Relaxed surfaces of LiCuO2 (Pnma)

Miller indices refer to the conventional cell with roughly a = 9.9 Å, b = 2.7 Å, c = 5.5 Å. A slab's termination, or an adsorbate's site, needn't be the most stable one. Unless it was free, the lattice is the bulk crystal's, which may come from another functional.

A (001) slab (8 Cu, 8 Li and 16 O atoms), relaxed in r2SCAN with the first 14 atoms held:
32
Lattice="2.7011 0 0 0 9.9734 0 0 0 25.1194" pbc="T T F"
Li 0.675 1.143 10.493
Cu 0.675 3.714 10.571
O 2.026 9.676 11.058
O 2.026 4.69 11.34
Cu 0.675 8.7 11.827
Li 0.675 6.129 11.905
O 0.675 2.244 12.513
O 2.026 7.729 12.607
Li 2.026 3.844 13.214
Cu 2.026 1.273 13.292
O 0.675 5.284 13.779
O 0.675 0.297 14.062
Cu 2.026 6.26 14.549
Li 2.026 8.831 14.626
O 0.675 2.299 7.207
Cu 2.026 1.249 7.838
Li 2.026 3.71 7.869
O 0.675 5.15 8.345
O 0.675 0.23 8.543
Cu 2.026 6.228 8.929
Li 2.026 8.892 9.22
O 0.675 7.301 9.547
O 2.026 2.711 9.835
O 0.675 7.263 15.284
O 2.026 2.672 15.572
Li 0.675 1.081 15.9
Cu 0.675 3.746 16.19
O 2.026 9.743 16.576
O 2.026 4.823 16.775
Li 0.675 6.264 17.25
Cu 0.675 8.724 17.282
O 2.026 7.674 17.913

A (100) slab (8 Cu, 8 Li and 16 O atoms), relaxed in r2SCAN:
32
Lattice="2.7011 0 0 0 5.4426 0 0 0 33.5884" pbc="T T F"
O 0.675 5.078 7.251
Cu 2.026 0.606 7.959
Li 0.675 3.475 8.282
O 0.675 1.583 8.752
O 2.026 3.865 9.704
Li 2.026 1.988 10.35
Cu 0.675 4.687 10.625
O 2.026 0.109 11.52
O 0.675 2.804 12.055
Cu 2.026 2.032 13.021
Li 0.675 4.847 13.187
O 0.675 1.264 14.001
O 2.026 4.271 14.6
Li 2.026 0.705 15.438
Cu 0.675 3.498 15.574
O 2.026 2.719 16.544
O 0.675 5.44 17.044
Cu 2.026 0.777 18.015
Li 0.675 3.426 18.151
O 0.675 1.55 18.989
O 2.026 3.985 19.587
Li 2.026 2.125 20.401
Cu 0.675 4.753 20.568
O 2.026 0.083 21.533
O 0.675 2.83 22.068
Cu 2.026 1.966 22.963
Li 0.675 4.709 23.239
O 0.675 1.143 23.884
O 2.026 4.305 24.837
Li 2.026 0.754 25.306
Cu 0.675 3.328 25.629
O 2.026 2.357 26.338

A (111) slab (20 Cu, 20 Li and 40 O atoms), relaxed in r2SCAN:
80
Lattice="6.0761 0 0 1.2008 10.2627 0 0 0 25.9542" pbc="T T F"
Li 3.777 2.096 7.469
Li 2.758 6.314 7.461
Cu 1.026 3.315 7.723
O 1.05 5.253 7.728
O 5.338 3.06 7.801
O 1.577 7.67 7.833
Cu 6.132 6.819 8.043
O 4.389 0.51 8.252
O 1.165 1.592 8.317
O 2.715 3.641 8.328
Li 1.117 9.515 8.282
O 4.431 6.185 8.361
Li 4.465 4.371 8.888
O 5.549 8.28 9.045
Cu 4.308 9.83 8.974
Cu 5.682 1.997 9.294
Cu 1.65 4.736 9.45
O 2.757 9.042 9.515
Li 2.646 2.231 9.745
Cu 4.492 7.098 9.964
Li 1.759 7.457 10.023
O 4.482 2.937 10.382
O 6.519 5.685 10.448
O 2.942 0.503 10.601
O 3.215 6.081 10.705
O 5.991 1.039 10.832
O 1.812 3.654 10.904
Li 5.884 9.535 11.226
Cu 2.767 9.708 11.196
Li 3.548 4.286 11.618
O 4.706 7.855 11.667
Cu 4.62 1.775 11.796
Cu 6.507 4.432 11.822
O 1.429 8.559 11.81
Li 1.497 1.902 12.015
Cu 3.394 6.77 12.403
Li 6.419 6.958 12.359
O 3.293 2.54 12.819
O 5.123 5.162 12.785
O 1.687 0.011 12.933
O 2.06 5.688 13.021
O 0.454 3.159 13.135
O 4.7 0.537 13.169
Li 4.605 9.003 13.595
Cu 1.554 9.192 13.551
Li 2.249 3.797 13.939
Cu 3.315 1.268 14.132
O 3.519 7.403 14.145
Cu 5.203 3.924 14.158
Li 0.198 1.414 14.336
O 6.318 8.107 14.287
Li 5.14 6.427 14.729
Cu 2.181 6.254 14.758
O 1.934 2.045 15.05
O 3.831 4.66 15.122
O 1.733 9.881 15.25
O 0.805 5.196 15.353
O 3.303 0.014 15.506
O 5.34 2.762 15.573
Li 3.188 8.505 15.932
Cu 6.531 8.864 15.991
Li 1.101 3.468 16.209
O 2.19 6.92 16.439
Cu 2.096 0.964 16.504
Cu 4.141 3.702 16.66
O 5.474 7.682 16.909
Cu 6.715 6.132 16.98
Li 5.357 1.328 17.067
O 1.032 2.058 17.626
O 2.581 4.107 17.637
O 6.592 9.777 17.593
O 5.434 5.189 17.702
Li 3.831 6.446 17.672
Cu 4.891 9.142 17.911
O 3.37 8.291 18.121
O 2.697 0.447 18.226
Cu 2.721 2.385 18.231
O 4.485 2.639 18.154
Li 6.046 3.603 18.485
Li 2.19 9.648 18.493

A (311) slab (24 Cu, 24 Li and 48 O atoms), relaxed in r2SCAN with the first 34 atoms held:
96
Lattice="6.0761 0 0 -2.4737 12.3351 0 0 0 25.4264" pbc="T T F"
O 0.792 11.18 10.531
O -1.993 11.587 10.983
Cu 0.881 9.478 11.212
Li 3.989 9.563 11.316
O 5.169 1.231 11.572
O 4.72 4.227 11.611
O 4.017 7.374 11.605
Cu 3.43 2.927 11.738
Li -0.25 5.955 11.683
Cu 2.718 6.081 11.732
Li 0.322 3.053 11.787
O 2.131 1.634 11.865
O 1.429 4.782 11.859
O 0.979 7.777 11.899
Li -0.314 11.78 12.154
Cu 2.794 11.866 12.258
O -0.409 9.757 12.488
O 2.882 10.163 12.939
Cu -0.32 8.054 13.168
Li 2.788 8.14 13.273
O 1.495 12.143 13.528
O 3.519 2.803 13.567
Li 4.625 4.532 13.639
O 2.816 5.951 13.562
Cu 2.229 1.504 13.695
Li 5.198 1.629 13.743
Cu 1.517 4.657 13.688
O 0.931 0.211 13.821
O 0.228 3.358 13.815
O -0.222 6.353 13.855
Li -1.515 10.357 14.11
Cu 1.593 10.442 14.215
O -1.61 8.333 14.444
O 1.682 8.74 14.895
O 2.281 1.93 6.788
Li 3.292 3.418 7.015
Li 2.824 0.234 7.34
O 2.745 10.257 7.473
Li 1.977 8.349 7.569
O 1.098 6.785 7.672
O -0.84 10.856 7.678
O 1.537 4.196 7.783
O 4.557 4.459 7.925
Cu 0.007 5.444 7.871
Cu -1.638 9.26 7.928
Cu 3.694 11.816 7.878
Li 2.766 5.802 7.952
O 3.721 7.645 7.954
Cu 1.266 2.444 8.133
O 4.487 0.098 8.408
O 1.225 0.686 8.708
Cu 1.847 10.729 9.067
Li 0.921 7.305 9.614
O -0.88 8.827 9.578
Li -0.787 10.963 9.639
O 0.303 2.738 9.714
O -0.441 5.841 9.68
Cu 4.615 4.317 9.758
Cu 3.933 7.457 9.769
O 3.323 3.021 9.922
Li 1.702 4.269 9.873
O 2.61 6.194 9.922
O 2.051 9.11 9.852
Li 3.766 1.086 10.009
Cu 0.366 1.001 10.296
Cu 4.582 6.584 15.13
Li 1.182 6.499 15.417
O 2.337 1.391 15.504
O 1.625 4.564 15.504
Li 3.245 3.316 15.554
O 0.423 10.81 15.574
Cu 1.014 0.128 15.658
O 5.388 1.744 15.746
Cu 0.332 3.268 15.668
O 4.644 4.847 15.713
Li 4.026 0.28 15.813
Li 3.26 8.957 15.788
O 3.354 11.093 15.849
Cu 0.627 9.191 16.359
O 3.723 6.899 16.719
O 0.46 7.486 17.018
Cu 3.682 5.141 17.293
Li 2.181 1.783 17.474
O 0.39 3.126 17.501
Cu -1.221 8.104 17.548
Cu -1.964 10.66 17.499
O -1.247 12.275 17.473
Cu 4.94 2.141 17.555
O 3.41 3.389 17.643
O 3.314 9.064 17.748
O 3.85 0.8 17.754
Li 0.497 11.571 17.857
O -0.272 9.663 17.953
Li 2.123 7.351 18.086
Li 1.655 4.167 18.411
O 2.666 5.655 18.639
